Relaxed structures from a DFT study of an O vacancy near the interface of monoclinic HfO2(001) on amorphous SiO2

They can include metastable forms and reference structures, such as a clean host or a free molecule. Learned potentials proposed many of the starting structures, and made any amorphous part.

A periodic cell (Hf100O355Si78, charge +1, net moment 1 μB), relaxed in HSE06:
533
Lattice="11.5873 11.5557 0 -11.3424 11.5557 0 0 0 26.6217" pbc="T T T"
O -0.96 1.821 0.11
O 0.528 4.074 0.055
O 2.875 8.638 0.095
O -3.53 8.813 0.097
O 7.946 8.836 0.111
O -8.006 11.321 0.089
O 3.452 11.316 0.096
O -0.847 13.376 0.113
O 0.65 15.627 0.059
O 3.006 20.191 0.086
O 1.172 6.731 0.21
O 1.31 18.285 0.211
O -5.181 15.706 0.312
O 6.282 15.697 0.308
O -1.83 5.294 0.523
O 0.586 9.305 0.512
O 2.903 13.847 0.503
O -8.554 13.852 0.51
O -1.695 16.848 0.535
O 0.719 20.859 0.515
O -3.885 11.809 0.614
O 7.585 11.809 0.621
Hf -5.772 11.396 0.668
Hf 5.693 11.407 0.685
O -6.008 7.011 0.752
O 5.452 7.021 0.763
Hf 3.672 18.331 0.941
Hf 3.544 6.783 0.964
Hf -1.47 9.009 0.971
Hf -1.338 20.57 0.98
Hf 0.791 2.229 1.226
Hf 0.906 13.785 1.227
Hf -3.708 4.485 1.252
Hf -3.583 16.042 1.254
Hf -2.222 12.342 1.411
Hf 9.248 12.346 1.412
Hf -6.612 14.745 1.393
Hf 4.847 14.744 1.382
Hf 0.128 5.583 1.586
Hf -9.054 10.095 1.553
Hf 2.406 10.096 1.555
Hf 0.257 17.139 1.592
Hf -4.646 7.988 1.677
Hf 6.823 7.991 1.681
O 3.622 4.9 1.765
O -10.141 11.869 1.782
O 1.32 11.87 1.782
O -3.03 14.239 1.819
O 8.438 14.241 1.819
O 3.741 16.455 1.76
O -5.612 9.73 1.885
O 5.858 9.732 1.891
O -0.837 7.35 2.005
O -0.706 18.908 2.01
O -1.339 10.688 2.398
O 10.13 10.691 2.4
O -5.872 13.003 2.361
O 5.593 13.004 2.354
O 0.91 3.775 2.545
O -3.721 6.165 2.465
O 1.032 15.328 2.547
O -3.597 17.723 2.466
O -8.18 8.352 2.565
O 3.286 8.357 2.57
O -0.638 1.743 2.742
O -2.851 8.667 2.716
O 8.62 8.667 2.724
O -0.519 13.3 2.743
O 1.682 6.27 2.818
O -7.61 10.959 2.787
O 3.857 10.961 2.786
O -5.036 15.574 2.829
O 6.425 15.572 2.827
O 1.8 17.821 2.83
O -1.139 5.115 3.23
O -7.799 14.406 3.227
O 3.665 14.405 3.221
O -1.013 16.672 3.234
O 1.248 9.736 3.271
O -3.201 12.112 3.284
O 8.267 12.113 3.286
O 1.372 21.291 3.27
O -5.581 7.578 3.49
O 5.889 7.582 3.493
Hf 2.624 4.617 3.696
Hf -1.971 6.967 3.709
Hf -6.629 9.348 3.746
Hf 4.839 9.35 3.748
Hf -11.123 11.554 3.656
Hf 0.338 11.555 3.656
Hf -4.195 13.846 3.69
Hf 7.269 13.847 3.69
Hf 2.747 16.17 3.698
Hf -1.844 18.524 3.714
Hf -7.37 12.607 4.03
Hf 4.09 12.609 4.031
Hf 1.769 7.931 4.132
Hf -2.8 10.299 4.098
Hf 8.668 10.301 4.103
Hf 1.893 19.486 4.133
Hf -0.606 3.352 4.159
Hf -5.151 5.688 4.177
Hf -0.482 14.908 4.161
Hf -5.025 17.245 4.178
O -9.404 12.344 4.415
O 2.059 12.345 4.416
O -2.61 3.039 4.512
O 4.323 5.39 4.483
O -4.81 10.03 4.459
O 6.657 10.03 4.463
O -2.485 14.594 4.512
O 4.444 16.941 4.487
O -0.239 7.558 4.566
O -0.115 19.114 4.574
O -0.921 10.556 5.046
O -5.48 12.874 5.036
O 5.982 12.875 5.033
O 1.307 3.639 5.103
O -3.249 5.933 5.118
O 10.547 10.557 5.051
O 1.43 15.195 5.106
O -3.124 17.49 5.119
O -7.822 8.253 5.159
O 3.643 8.253 5.16
O -0.309 1.47 5.34
O -7.086 10.722 5.349
O 4.38 10.724 5.349
O -0.187 13.025 5.34
O 2.068 6.078 5.413
O -2.511 8.386 5.37
O -4.735 15.337 5.389
O 6.728 15.336 5.39
O 2.191 17.634 5.423
O -2.385 19.944 5.38
O 1.363 8.975 5.918
O -3.184 11.303 5.923
O 8.282 11.306 5.925
O -7.745 13.604 5.902
O 3.718 13.608 5.901
O 1.487 20.531 5.921
O -0.966 4.386 5.957
O -5.509 6.596 6.05
O -0.842 15.943 5.96
O 5.959 6.598 6.051
Hf 1.597 1.741 6.285
Hf -2.982 4.06 6.346
Hf -0.611 8.624 6.338
Hf -5.182 10.966 6.293
Hf 6.283 10.969 6.294
Hf 1.717 13.3 6.287
Hf -2.858 15.616 6.346
Hf -0.485 20.179 6.348
Hf 3.931 6.362 6.374
Hf 4.052 17.917 6.38
Hf -8.358 9.659 6.745
Hf 3.106 9.66 6.742
Hf -1.439 11.979 6.71
Hf 10.029 11.978 6.713
Hf -6.024 14.311 6.717
Hf 5.436 14.315 6.719
Hf 0.774 5.068 6.786
Hf -3.766 7.352 6.788
Hf 0.895 16.626 6.793
Hf -3.641 18.91 6.792
O -9.329 11.448 7.047
O 2.139 11.451 7.045
O 4.37 4.538 7.144
O -4.749 9.127 7.102
O 6.719 9.132 7.107
O -2.368 13.798 7.138
O 9.094 13.796 7.137
O -0.149 6.858 7.235
O 4.487 16.095 7.152
O -0.024 18.417 7.247
O -0.587 10.283 7.642
O 1.652 3.358 7.715
O -5.133 12.61 7.659
O 6.327 12.613 7.659
O 1.771 14.915 7.721
O -0.464 21.838 7.653
O -2.895 5.66 7.771
O -7.467 7.964 7.767
O 4.001 7.964 7.766
O -2.772 17.217 7.769
O -6.678 10.524 7.929
O 4.785 10.526 7.929
O 0.104 1.292 7.952
O 2.45 5.92 8.037
O -2.109 8.195 8.029
O 0.226 12.851 7.953
O -4.318 15.185 7.995
O 7.143 15.185 7.997
O -1.986 19.751 8.047
O 2.57 17.476 8.053
O 2.008 9.305 8.504
O -2.515 11.643 8.518
O 8.946 11.64 8.521
O -7.061 13.992 8.539
O 4.397 13.992 8.542
O 2.131 20.86 8.513
O -0.311 4.709 8.618
O -0.188 16.268 8.625
O -4.802 7.037 8.678
O 6.665 7.04 8.681
Hf -5.799 8.81 8.934
Hf 5.668 8.812 8.935
Hf -10.375 11.115 8.879
Hf 1.088 11.117 8.872
Hf -3.427 13.432 8.903
Hf 8.034 13.432 8.899
Hf 3.326 4.211 8.97
Hf 3.44 15.768 8.982
Hf -1.234 6.514 9.062
Hf -1.111 18.07 9.077
Hf -6.637 12.157 9.283
Hf 4.821 12.157 9.283
Hf 0.159 2.896 9.372
Hf -4.371 5.212 9.435
Hf 2.487 7.557 9.446
Hf -2.087 9.835 9.351
Hf 9.379 9.84 9.362
Hf 0.278 14.455 9.38
Hf -4.239 16.765 9.427
Hf 2.605 19.115 9.46
O -4.072 9.538 9.725
O 7.394 9.538 9.735
O -8.633 11.819 9.666
O 2.828 11.815 9.673
O -1.829 2.44 9.874
O 0.526 7.107 9.918
O -1.707 14.002 9.883
O -6.243 16.458 9.864
O 5.21 16.455 9.87
O 0.642 18.667 9.941
O -0.211 10.138 10.198
O -0.086 21.683 10.217
O 2.02 3.183 10.308
O -4.752 12.404 10.255
O 6.706 12.406 10.255
O 2.135 14.744 10.321
O -2.507 5.38 10.396
O -7.045 7.741 10.39
O 4.421 7.746 10.39
O -2.383 16.928 10.386
O 0.467 0.991 10.548
O -6.326 10.232 10.505
O 5.137 10.236 10.504
O 0.588 12.554 10.548
O -4.006 14.857 10.533
O 7.457 14.853 10.534
O 2.834 5.604 10.632
O -1.773 7.915 10.728
O 2.944 17.163 10.657
O -1.66 19.464 10.765
O 2.103 8.841 11.1
O -2.495 10.958 11.13
O 8.976 10.961 11.143
O -7.018 13.187 11.067
O 4.438 13.184 11.073
O 2.229 20.39 11.119
O -0.213 3.873 11.253
O -0.097 15.443 11.267
O -4.754 6.125 11.521
Hf -9.016 12.777 11.522
Hf 2.44 12.77 11.527
O -4.625 17.701 11.531
Hf -2.246 3.637 11.579
Hf 4.712 5.932 11.619
Hf -4.398 10.461 11.592
Hf 7.059 10.474 11.59
Hf -2.132 15.204 11.59
Hf 4.827 17.49 11.63
Hf 0.11 8.257 11.702
Hf 0.227 19.819 11.726
Hf -0.714 11.541 11.823
Hf 10.763 11.537 11.841
Hf -5.208 13.763 11.791
Hf 6.249 13.767 11.788
Hf -7.612 9.474 11.892
Hf 3.844 9.468 11.883
Hf 1.557 4.595 12.024
Hf 1.664 16.157 12.052
O -8.433 11.15 12.341
Hf -3.056 7.037 12.385
O -3.937 8.764 12.376
O 7.524 8.792 12.398
O 3.024 11.147 12.352
Hf -2.957 18.618 12.422
O -6.322 15.428 12.488
O 5.126 15.416 12.497
O 1.46 6.874 12.56
O 1.562 18.442 12.608
O -0.447 9.847 12.706
O -0.308 21.41 12.74
O -1.701 13.214 12.796
O 9.76 13.193 12.815
O 2.554 2.902 12.85
O -4.133 12.237 12.881
O 7.312 12.23 12.878
O 2.655 14.451 12.863
O -7.461 7.712 12.991
O 3.995 7.723 13.002
O -3.721 14.636 13.042
O 7.737 14.626 13.047
O -2.116 4.946 13.084
O -5.994 10.52 13.067
O 5.447 10.499 13.071
O -10.623 12.241 13.145
O -2.034 16.55 13.096
O -0.98 7.074 13.174
O 0.807 12.209 13.152
O -0.896 18.667 13.235
O 3.29 5.397 13.266
O 3.396 16.954 13.288
Si -7.333 14.681 13.541
Si 4.115 14.663 13.543
O 0.476 4.783 13.647
Si 2.709 6.885 13.578
O -6.546 13.175 13.603
O 4.894 13.151 13.609
Si -3.087 13.269 13.643
Si 8.364 13.254 13.636
Si 2.838 18.452 13.598
O 0.557 16.348 13.671
Si -0.876 5.583 13.927
Si -0.785 17.162 13.951
Si -6.27 11.624 14.215
Si 5.121 11.594 14.207
O 1.583 9.813 14.27
O 1.767 21.419 14.285
O -3.383 6.932 14.371
O -3.408 18.564 14.435
Si -10.569 11.337 14.469
Si 0.798 11.269 14.454
O 2.285 7.393 15.06
O -0.704 11.014 15.056
O 3.897 11.036 15.059
O -7.49 11.057 15.065
O 10.87 11.094 15.105
O -7.42 15.099 15.058
O 4.046 15.07 15.06
O 2.461 18.997 15.078
O 8.289 13.204 15.267
O -3.127 13.255 15.269
O 9.107 9.134 15.439
O 6.224 11.747 15.38
O -5.172 11.815 15.371
O -1.054 5.37 15.526
Si 1.588 8.781 15.528
O -2.522 9.115 15.586
O -0.994 16.986 15.554
Si 1.809 20.402 15.555
O 1.605 11.943 15.717
O -9.745 12.021 15.706
Si -3.233 7.654 15.783
Si -3.079 19.347 15.773
O 0.047 8.642 15.963
Si -1.128 9.775 16.019
O 0.278 20.269 16.031
Si -0.906 21.377 16.002
Si -4.43 12.945 16.231
Si 6.979 12.891 16.199
Si 2.867 11.1 16.28
Si -8.494 11.168 16.299
O -4.688 7.826 16.439
O -5.326 14.297 16.449
O 6.925 8.385 16.543
O 6.097 14.219 16.499
Si -6.71 15.148 16.489
Si 4.719 15.109 16.506
O -8.936 9.647 16.694
O 2.447 9.569 16.672
O 4.823 5.172 16.795
O 4.916 16.673 16.817
O -2.406 6.89 16.983
O -2.38 18.503 16.998
Si -1.188 5.839 17.059
Si -1.144 17.444 17.089
O 0.194 6.534 17.543
O -1.22 10.335 17.515
O 10.153 10.323 17.503
O 3.521 11.839 17.549
O 3.614 14.493 17.498
O -7.792 14.573 17.53
O -6.898 7.688 17.645
O 4.656 7.725 17.598
O -7.859 11.931 17.557
O 7.315 12.184 17.648
O 0.216 18.16 17.593
O -4.126 12.32 17.689
Si -5.39 8.297 17.794
Si 4.236 6.162 17.928
Si 6.095 8.38 17.876
O -5.16 9.885 17.884
Si 4.304 17.691 17.927
O 2.667 6.04 18.147
O 2.714 17.543 18.056
O -1.425 4.671 18.203
O -1.379 16.275 18.228
Si 3.174 13.209 18.348
Si -8.235 13.279 18.374
O 1.529 1.707 18.684
Si -4.439 11.075 18.708
O 1.611 13.224 18.7
Si 1.314 17.923 18.747
Si 1.215 6.37 18.77
Si 7.115 11.1 18.806
Si -1.414 10.579 19.082
Si 10.128 10.572 19.074
O -4.835 7.671 19.196
O 5.04 5.764 19.262
O 6.636 7.862 19.297
O 5.038 17.221 19.283
O -3.01 10.674 19.372
O 10.89 11.933 19.426
O 8.509 10.669 19.45
O -0.626 11.925 19.482
O 1.325 7.722 19.623
O 4.116 13.235 19.647
O 1.495 19.253 19.628
Si -0.74 4.376 19.672
O 0.67 5.178 19.713
O -7.36 13.32 19.71
Si -0.644 15.944 19.673
O 0.773 16.726 19.686
Si 0.419 1.473 19.841
O 5.884 11.255 19.802
O -0.729 9.375 19.927
O -5.517 11.409 19.859
Si 0.489 13.019 19.855
O -0.538 20.924 19.9
O -0.424 2.829 19.977
O -0.334 14.394 19.959
Si -5.347 6.407 20.059
Si 6.154 6.519 20.131
O -4.111 5.41 20.296
O -3.917 17.138 20.34
O 1.802 10.128 20.449
Si 0.715 8.914 20.499
O -9.606 10.117 20.454
Si 0.906 20.455 20.5
Si 4.919 12.299 20.663
Si -6.51 12.364 20.687
O -1.683 4.843 20.901
O -1.538 16.432 20.932
O -10.142 12.545 21.19
O 1.304 12.564 21.205
O 6.008 13.205 21.42
Si -3.153 4.981 21.526
O -5.994 6.782 21.501
O 5.448 6.876 21.538
O 3.793 11.523 21.539
O -5.492 13.3 21.504
Si -9.243 11.234 21.588
Si 2.174 11.232 21.586
O -7.645 11.562 21.556
Si -2.995 16.61 21.568
O 0.557 8.469 22.05
O 5.339 15.693 21.961
O -6.109 15.791 21.967
O 0.701 20.026 22.047
O 7.865 15.102 22.106
O -3.6 15.191 22.118
Si 6.369 14.499 22.329
Si -5.094 14.587 22.365
Si 5.031 5.715 22.6
Si 5.157 17.197 22.563
O -3.187 6.152 22.665
O -3.026 17.766 22.718
O -9.734 10.601 23.016
O 1.711 10.6 23.018
O 3.539 5.836 23.128
O 3.666 17.334 23.097
Si 0.745 9.32 23.412
Si 0.884 20.882 23.409
O -5.455 5.769 23.845
O 6.148 13.942 23.838
O -0.69 9.803 23.942
O -5.283 14.059 23.89
O -5.324 17.383 23.868
O -0.558 21.361 23.93
Si -4.077 6.572 23.974
Si -3.939 18.166 24.017
O -4.368 8.132 24.243
O 7.112 8.169 24.264
O -1.221 12.239 24.337
O 10.267 12.241 24.332
O -0.231 2.971 24.421
O 1.706 4.658 24.362
O -0.116 14.521 24.426
O 1.831 16.196 24.367
O -3.185 10.371 24.481
O 8.292 10.398 24.489
Si 3.207 5.167 24.577
O 1.338 8.403 24.598
O -7.803 12.987 24.586
O 3.638 12.956 24.582
Si 3.341 16.693 24.558
O 1.463 19.96 24.598
O -0.75 5.489 24.757
Si -1.666 10.745 24.798
Si 9.819 10.75 24.798
O -0.629 17.04 24.765
Si 4.923 13.945 24.878
Si -6.529 13.989 24.899
O -7.2 15.445 24.929
O 4.277 15.411 24.904
Si 0.329 4.343 25.069
Si 0.452 15.892 25.073
Si -0.364 1.598 25.213
Si -0.256 13.147 25.215
O -3.309 6.007 25.285
Si -4.196 9.38 25.283
Si 7.282 9.416 25.303
O -3.189 17.582 25.327
O 3.437 6.208 25.726
O -5.516 10.18 25.708
O 5.953 10.203 25.715
O -10.202 12.624 25.672
O 1.246 12.611 25.676
O 3.576 17.736 25.707
Si -1.778 6.203 25.772
Si -1.644 17.76 25.789
O -1.322 7.709 26.006
Si -8.568 12.648 25.979
Si 2.88 12.635 25.982
O -1.188 19.267 26.013
Si 1.378 8.211 26.198
Si 1.506 19.766 26.197
O -1.5 10.744 26.413
O 9.984 10.745 26.412
O -6.122 13.382 26.363
O 5.338 13.37 26.351
